Relaxed surfaces of KZr4N5 (R-3m)

Miller indices refer to the conventional cell with roughly a = 3.3 Å, c = 43.1 Å. A slab's termination, or an adsorbate's site, needn't be the most stable one. Unless it was free, the lattice is the bulk crystal's, which may come from another functional.

A (1 0 -1 10) slab (5 K, 25 N and 20 Zr atoms), relaxed in r2SCAN:
50
Lattice="3.2774 0 0 0 17.1909 0 0 0 25.8101" pbc="T T F"
K 1.639 6.219 7.662
N 0 8.682 7.805
Zr 1.639 9.874 8.078
N 0 11.78 8.18
N 0 14.829 8.224
N 0 0.825 8.305
Zr 1.639 13.261 8.324
Zr 1.639 2.456 8.468
N 0 3.818 8.455
Zr 1.639 16.425 8.456
N 1.639 10.089 10.182
K 0 7.776 10.421
Zr 0 11.405 10.466
N 1.639 13.154 10.45
N 1.639 2.451 10.606
Zr 0 4.236 10.57
Zr 0 14.837 10.574
N 1.639 16.397 10.619
Zr 0 0.76 10.651
N 1.639 5.536 10.813
N 0 11.685 12.584
Zr 1.639 13.02 12.842
N 0 0.785 12.905
N 0 4.041 12.896
K 1.639 9.381 12.905
N 0 14.72 12.914
Zr 1.639 16.353 12.852
Zr 1.639 2.409 12.958
Zr 1.639 5.741 12.968
N 0 7.076 13.226
N 1.639 13.226 14.997
Zr 0 0.81 15.159
N 1.639 2.365 15.191
Zr 0 3.924 15.236
Zr 0 14.525 15.24
N 1.639 16.31 15.204
Zr 0 7.356 15.344
N 1.639 5.607 15.36
K 0 10.985 15.389
N 1.639 8.673 15.628
Zr 1.639 16.305 17.342
Zr 1.639 2.336 17.354
N 0 14.943 17.355
N 0 0.746 17.505
Zr 1.639 5.5 17.486
N 0 3.933 17.586
N 0 6.981 17.63
Zr 1.639 8.887 17.732
N 0 10.08 18.005
K 1.639 12.542 18.148

A (0001) slab (2 K, 10 N and 8 Zr atoms), relaxed in r2SCAN:
20
Lattice="3.2774 0 0 0 5.6766 0 0 0 29.9133" pbc="T T F"
K 0 0.084 7.89
N 1.639 4.76 9.906
N 0 1.862 9.967
Zr 0 3.768 10.807
Zr 1.639 0.956 10.903
N 1.639 2.851 12.333
N 0 5.665 12.36
Zr 0 1.898 13.678
Zr 1.639 4.724 13.661
N 1.639 0.946 14.957
N 0 3.784 14.957
Zr 0 5.671 16.235
Zr 1.639 2.845 16.252
N 0 1.903 17.554
N 1.639 4.718 17.581
Zr 1.639 0.937 19.01
Zr 0 3.801 19.106
N 0 0.03 19.946
N 1.639 2.808 20.007
K 0 1.809 22.023

A (10-17) slab (4 K, 20 N and 16 Zr atoms), relaxed in r2SCAN with the first 15 atoms held:
40
Lattice="3.2774 0 0 -1.6387 15.8075 0 0 0 25.9402" pbc="T T F"
N 1.639 0.563 11.064
Zr 0 2.193 11.354
N 1.639 3.742 11.681
Zr 0 5.29 12.009
N 1.639 6.921 12.299
Zr 0 8.617 12.558
N 1.639 14.576 12.934
N 1.639 9.905 13.006
K 0 12.24 12.97
Zr 1.639 0.056 13.382
N 0 1.752 13.641
Zr 1.639 3.383 13.931
N 0 4.931 14.259
Zr 1.639 6.479 14.586
N 0 8.11 14.876
K 0 10.946 6.1
N 1.639 12.563 7.52
Zr 0 13.633 8.177
N 1.639 15.383 8.6
Zr 1.639 1.03 8.963
N 0 2.598 9.055
Zr 1.639 4.09 9.553
N 0 5.688 9.755
K 1.639 10.906 9.968
Zr 1.639 7.296 10.155
N 0 13.371 10.27
N 0 8.599 10.397
Zr 1.639 14.622 10.806
Zr 1.639 9.918 15.16
N 1.639 0.096 15.536
N 0 11.118 15.629
Zr 0 1.388 15.765
N 1.639 2.988 16.203
K 1.639 13.62 16.198
Zr 0 4.574 16.385
N 1.639 6.061 16.852
Zr 0 7.691 16.977
N 1.639 9.04 17.324
Zr 0 10.923 17.807
N 1.639 11.938 18.26

A (10-14) slab (4 K, 20 N and 16 Zr atoms), relaxed in r2SCAN:
40
Lattice="3.2774 0 0 0 14.8438 0 0 0 28.5418" pbc="T T F"
N 0 0.531 7.746
Zr 1.639 1.478 8.356
N 0 3.19 9.203
K 0 13.453 9.429
Zr 1.639 4.473 9.825
N 0 6.027 10.234
N 1.639 0.824 10.442
Zr 1.639 7.442 10.905
Zr 0 1.94 11.145
N 0 8.947 11.323
N 1.639 3.639 11.775
Zr 1.639 10.499 12.011
Zr 0 5.181 12.439
N 0 11.777 12.402
K 1.639 14.041 12.771
N 1.639 6.737 12.865
N 0 1.529 13.28
Zr 0 8.194 13.559
Zr 1.639 2.71 13.905
N 1.639 9.792 13.972
N 0 4.328 14.569
Zr 0 11.41 14.637
Zr 1.639 5.926 14.983
N 1.639 12.591 15.262
N 0 7.383 15.677
K 0 0.079 15.771
N 1.639 2.343 16.139
Zr 1.639 8.939 16.103
Zr 0 3.621 16.531
N 0 10.481 16.767
N 1.639 5.173 17.219
Zr 1.639 12.18 17.397
Zr 0 6.678 17.637
N 0 13.297 18.1
N 1.639 8.093 18.308
Zr 0 9.647 18.717
K 1.639 0.667 19.113
N 1.639 10.93 19.339
Zr 0 12.642 20.186
N 1.639 13.59 20.796

A (10-17) slab (8 K, 40 N and 32 Zr atoms), relaxed in r2SCAN:
80
Lattice="6.5548 0 0 -1.6387 15.8075 0 0 0 25.8688" pbc="T T F"
N 1.639 4.05 7.988
Zr 0.066 5.371 8.272
Zr 3.211 5.371 8.272
N 1.639 6.94 8.433
N 4.916 6.947 8.467
K 0.001 12.245 8.559
K 3.275 12.252 8.556
Zr -0.012 8.499 8.86
Zr 3.289 8.5 8.859
N 1.639 9.859 9.081
N 4.916 9.87 9.063
N 1.638 14.593 9.084
N 4.916 14.592 9.086
Zr 0 15.728 9.496
Zr 3.277 15.736 9.509
N -0.02 1.787 9.863
N 3.297 1.787 9.863
Zr 1.639 3.209 9.911
Zr 4.916 3.196 10.096
N 0.005 4.865 10.367
N 3.273 4.865 10.367
Zr 1.639 6.47 10.737
Zr 4.916 6.481 10.722
N -0.005 8.148 10.965
N 3.283 8.148 10.965
Zr 1.639 9.885 11.199
Zr 4.916 9.899 11.202
K 1.639 13.398 11.57
K 4.916 13.404 11.571
N 0 15.71 11.613
N 3.277 15.709 11.623
N 0 11.125 11.661
N 3.277 11.125 11.661
Zr 0.007 1.168 12.068
Zr 3.271 1.167 12.068
N 1.639 2.925 12.331
N 4.916 2.927 12.313
Zr 0.016 4.539 12.607
Zr 3.261 4.539 12.607
N 4.916 6.106 12.909
N 1.639 6.134 12.959
Zr -0.016 7.701 13.262
Zr 3.293 7.701 13.262
N 4.916 9.316 13.538
N 1.639 9.313 13.556
Zr -0.007 11.072 13.801
Zr 3.284 11.073 13.801
N 0 1.115 14.208
N 3.278 1.115 14.208
N 1.639 12.338 14.245
N 4.916 12.337 14.256
K 0 14.643 14.298
K 3.277 14.649 14.299
Zr 1.639 2.341 14.666
Zr 4.916 2.355 14.67
N 0.005 4.093 14.903
N 3.272 4.092 14.903
Zr 1.639 5.759 15.147
Zr 4.916 5.77 15.132
N -0.005 7.375 15.502
N 3.282 7.375 15.502
Zr 1.639 9.044 15.773
Zr 4.916 9.031 15.958
N 0.02 10.453 16.006
N 3.257 10.453 16.006
Zr 1.639 12.311 16.36
Zr 4.916 12.32 16.373
N 1.639 2.37 16.805
N 4.916 2.381 16.788
N 0 13.456 16.783
N 3.278 13.455 16.785
Zr 0.012 3.741 17.009
Zr 3.266 3.74 17.009
K 1.641 15.796 17.313
K 4.915 15.803 17.31
N 1.639 5.293 17.401
N 4.916 5.3 17.436
Zr -0.066 6.87 17.596
Zr 3.344 6.869 17.596
N 4.916 8.19 17.88
